Relaxed structures from a DFT study of a free-standing (-101) film of 6 cation layers cut from monoclinic (P21/c) ZrO2; bare

They can include metastable forms, forms that only their symmetry keeps from distorting, and reference structures, such as a clean host or a free molecule. Many lattices were held, and may come from another functional. Learned potentials proposed many of the starting structures, and made any amorphous part.

A film (24 O and 12 Zr atoms), relaxed in r2SCAN+rVV10:
36
Lattice="5.2336 0 0 0 6.7597 0 0 0 25.2" pbc="T T F"
O 2.705 4.57 7.016
O 1.336 0.921 7.625
O 3.825 1.226 7.916
Zr 2.438 2.809 7.956
Zr 2.638 6.248 8.087
O 0.539 3.082 8.673
Zr 0.101 1.03 9.389
O 1.186 5.824 9.505
O 3.104 3.608 9.606
O 3.933 6.148 9.748
Zr 5.042 4.292 10.122
O 1.982 1.231 10.445
O 4.715 2.201 10.934
Zr 2.404 6.069 11.438
O 1.329 4.177 11.555
Zr 2.818 2.614 11.719
O 3.899 4.612 11.898
O 0.673 6.387 12.528
O 3.291 0.615 12.671
O 1.283 2.39 13.301
Zr 0.202 4.389 13.481
O 3.946 2.826 13.644
Zr 5.021 0.934 13.762
O 2.098 4.802 14.268
O 4.6 5.774 14.754
Zr 2.425 2.714 15.078
O 1.317 0.857 15.452
O 0.485 3.396 15.593
O 3.803 1.181 15.694
Zr 2.719 5.975 15.812
O 3.157 3.924 16.528
Zr 0.022 0.759 17.112
Zr 5.056 4.197 17.243
O 1.208 5.78 17.282
O 3.954 6.086 17.575
O 0.091 2.437 18.184
